Relaxed structures: P3121 BaZnO2(01-12) on P63mc InN(11-20)

1 cell of BaZnO2(01-12) on 2 of InN(11-20), with [2-1-10] along [0001]; the film is strained by +0.8% and −2.4% in the plane and +0.9% along its normal. The learned potential PET-MAD placed the film on the substrate, for up to three pairs of terminations. DFT then relaxed up to 6 Å on each side of the interface, with the rest of the substrate held and the rest of the film rigid, and the same atoms of each slab alone.

The interface (21 Ba, 52 In, 52 N, 42 O and 21 Zn atoms), relaxed in r2SCAN+rVV10:
188
Lattice="5.723 0 0 0 12.2644 0 0 0 56" pbc="T T F"
N 0.712 1.997 7.239
N 3.573 4.13 7.242
N 0.712 8.13 7.239
N 3.573 10.263 7.242
In 2.737 2.245 7.488
In 5.599 3.882 7.492
In 2.737 8.377 7.488
In 5.599 10.014 7.492
In 0.01 0.993 8.992
N 3.57 1.031 9.037
N 0.709 5.1 9.037
In 2.872 5.137 8.994
In 0.01 7.125 8.992
N 3.57 7.163 9.037
N 0.709 11.232 9.037
In 2.872 11.269 8.994
N 0.695 2.032 10.793
In 2.865 2.053 10.83
In 0.003 4.077 10.831
N 3.556 4.099 10.793
N 0.695 8.164 10.793
In 2.865 8.185 10.83
In 0.003 10.209 10.831
N 3.556 10.231 10.793
In 0.011 1.022 12.572
N 3.566 1.022 12.572
N 0.705 5.11 12.572
In 2.872 5.11 12.572
In 0.011 7.154 12.572
N 3.566 7.154 12.572
N 0.705 11.242 12.572
In 2.872 11.242 12.572
N 0.705 2.044 14.342
In 2.872 2.044 14.342
In 0.011 4.088 14.342
N 3.566 4.088 14.342
N 0.705 8.176 14.342
In 2.872 8.176 14.342
In 0.011 10.22 14.342
N 3.566 10.22 14.342
In 0.011 1.022 16.113
N 3.566 1.022 16.113
N 0.705 5.11 16.113
In 2.872 5.11 16.113
In 0.011 7.154 16.113
N 3.566 7.154 16.113
N 0.705 11.242 16.113
In 2.872 11.242 16.113
N 0.705 2.044 17.883
In 2.872 2.044 17.883
In 0.011 4.088 17.883
N 3.566 4.088 17.883
N 0.705 8.176 17.883
In 2.872 8.176 17.883
In 0.011 10.22 17.883
N 3.566 10.22 17.883
In 0.011 1.022 19.653
N 3.566 1.022 19.653
N 0.705 5.11 19.653
In 2.872 5.11 19.653
In 0.011 7.154 19.653
N 3.566 7.154 19.653
N 0.705 11.242 19.653
In 2.872 11.242 19.653
N 0.705 2.044 21.423
In 2.872 2.044 21.423
In 0.011 4.088 21.423
N 3.566 4.088 21.423
N 0.705 8.176 21.423
In 2.872 8.176 21.423
In 0.011 10.22 21.423
N 3.566 10.22 21.423
In 0.011 1.022 23.194
N 3.566 1.022 23.194
N 0.705 5.11 23.194
In 2.872 5.11 23.194
In 0.011 7.154 23.194
N 3.566 7.154 23.194
N 0.705 11.242 23.194
In 2.872 11.242 23.194
N 3.561 4.036 24.91
In 5.719 4.014 24.897
N 0.7 8.22 24.949
In 2.862 8.226 24.902
N 0.687 1.968 25.048
In 2.866 1.996 24.989
In 0.001 10.266 24.97
N 3.555 10.262 25
N 0.703 5.13 26.592
N 3.584 7.131 26.596
In 2.852 5.092 26.655
In 0.018 7.143 26.687
N 3.569 1.001 26.785
N 0.697 11.211 26.794
In 2.87 11.236 26.83
In 0.016 1.01 26.93
In 5.6 4.12 28.239
In 2.87 8.143 28.294
N 3.481 4.125 28.409
In 5.687 9.959 28.379
In 2.86 2.134 28.462
N 0.696 7.931 28.604
N 3.526 10.232 28.623
N 0.698 2.116 28.715
O 3.561 7.279 30.037
Zn 5.424 6.815 30.162
O 3.874 1.318 30.28
O 5.662 4.733 30.271
O 0.273 10.817 30.268
Zn 4.145 11.384 30.281
Zn 5.352 2.689 30.501
Ba 2.5 5.122 30.851
Ba 1.551 0.494 31.124
Ba 1.935 9.014 31.155
O 0.516 7.022 31.916
O 3.414 11.01 32.065
O 0.47 2.622 32.277
O 3.349 6.416 33.061
Zn 1.664 7.026 33.531
Ba 4.545 0.704 33.602
Ba 4.999 4.715 33.59
Ba 4.644 8.582 33.647
O 1.385 0.281 33.757
O 1.587 9.069 33.815
Zn 2.258 10.847 33.768
Zn 1.541 2.288 33.901
O 3.264 2.806 34.546
O 0.649 6.427 35.007
O 3.565 11.099 35.192
O 0.427 2.466 35.543
Zn 4.434 2.893 36.257
O 4.341 8.371 36.374
Ba 1.745 8.711 36.443
Ba 1.879 0.502 36.495
Ba 1.746 4.555 36.54
Zn 5.105 6.632 36.495
O 4.34 4.893 36.615
Zn 4.436 10.368 36.728
O 0.426 10.804 37.442
O 3.564 2.164 37.793
O 0.703 6.827 38.015
O 3.289 10.459 38.366
Zn 1.573 10.886 39.08
O 1.479 4.099 39.197
Zn 2.243 2.361 39.318
Ba 4.606 4.439 39.266
Ba 4.741 8.495 39.318
Ba 4.608 0.283 39.363
O 1.479 0.621 39.439
Zn 1.574 6.096 39.552
O 3.288 6.532 40.265
O 0.703 10.157 40.616
O 3.565 2.555 40.838
O 0.427 6.187 41.19
Zn 4.434 6.614 41.903
O 4.341 12.092 42.02
Ba 1.745 0.168 42.089
Ba 1.879 4.223 42.141
Zn 5.105 10.353 42.141
Ba 1.746 8.276 42.186
O 4.34 8.613 42.262
Zn 4.436 1.825 42.375
O 0.426 2.26 43.088
O 3.564 5.885 43.439
O 0.702 10.539 43.632
O 3.289 1.922 43.985
Zn 1.59 2.311 44.747
Ba 4.643 4.019 44.822
O 1.483 7.834 44.853
Ba 4.583 8.218 44.935
Ba 4.764 12.174 44.939
O 1.532 4.324 45.048
Zn 2.226 6.102 44.98
Zn 1.553 9.843 45.204
O 3.29 10.313 45.744
O 0.88 1.617 46.377
O 3.472 6.25 46.584
O 0.347 9.962 46.795
Zn 4.919 1.854 47.431
O 4.501 3.634 47.473
Ba 1.868 3.93 47.64
Zn 4.378 10.377 47.556
O 4.297 0.176 47.69
Zn 4.805 5.62 47.687
Ba 1.836 8.001 47.881
Ba 1.757 11.836 48.065
O 0.647 5.879 48.501
O 3.089 9.888 48.778

The strained slab of P3121 BaZnO2(01-12) alone (21 Ba, 42 O and 21 Zn atoms), relaxed in r2SCAN+rVV10:
84
Lattice="5.723 0 0 0 12.2644 0 0 0 32" pbc="T T F"
O 3.096 7.099 6.537
O 0.658 11.115 6.817
Ba 1.761 5.148 7.259
Ba 1.838 8.979 7.458
O 4.296 4.548 7.625
Zn 4.806 11.358 7.622
Ba 1.87 0.802 7.678
O 4.5 1.075 7.844
Zn 4.396 6.618 7.755
Zn 4.906 2.863 7.874
O 0.374 7.006 8.519
O 3.481 10.729 8.738
O 0.861 3.096 8.934
O 3.314 6.69 9.566
Zn 1.574 7.141 10.117
O 1.54 0.402 10.261
Zn 2.232 10.889 10.342
Ba 4.787 4.817 10.378
Ba 4.598 8.778 10.389
Ba 4.656 0.708 10.491
O 1.488 9.155 10.468
Zn 1.602 2.419 10.567
O 3.303 2.809 11.317
O 0.708 6.455 11.682
O 3.575 11.107 11.875
O 0.437 2.474 12.226
Zn 4.444 2.901 12.94
O 4.351 8.379 13.057
Ba 1.755 8.719 13.126
Ba 1.889 0.51 13.178
Ba 1.756 4.563 13.223
Zn 5.115 6.64 13.177
O 4.35 4.9 13.298
Zn 4.446 10.376 13.411
O 0.437 10.812 14.124
O 3.574 2.172 14.476
O 0.713 6.835 14.698
O 3.299 10.466 15.049
Zn 1.583 10.894 15.763
O 1.489 4.107 15.88
Ba 4.616 4.447 15.949
Ba 4.618 0.291 16.046
Zn 2.253 2.369 16
Ba 4.751 8.502 16.001
O 1.489 0.628 16.122
Zn 1.584 6.104 16.235
O 3.298 6.54 16.948
O 0.713 10.165 17.299
O 3.575 2.563 17.521
O 0.437 6.195 17.872
Zn 4.444 6.622 18.586
O 4.351 12.1 18.703
Ba 1.755 0.175 18.772
Ba 1.889 4.231 18.824
Zn 5.115 10.361 18.824
Ba 1.756 8.284 18.869
O 4.35 8.621 18.945
Zn 4.446 1.832 19.058
O 0.437 2.268 19.771
O 3.574 5.893 20.122
O 0.712 10.547 20.315
O 3.299 1.93 20.668
Zn 1.6 2.318 21.43
Ba 4.653 4.027 21.505
O 1.493 7.841 21.535
Ba 4.594 8.226 21.618
Ba 4.774 12.181 21.622
O 1.542 4.332 21.731
Zn 2.236 6.11 21.663
Zn 1.563 9.851 21.887
O 3.3 10.321 22.427
O 0.89 1.625 23.059
O 3.482 6.257 23.267
O 0.357 9.97 23.478
Zn 4.929 1.862 24.114
O 4.511 3.642 24.156
Zn 4.389 10.385 24.239
Ba 1.878 3.938 24.323
O 4.307 0.184 24.372
Zn 4.815 5.628 24.369
Ba 1.846 8.009 24.563
Ba 1.768 11.844 24.747
O 0.657 5.887 25.183
O 3.1 9.896 25.461
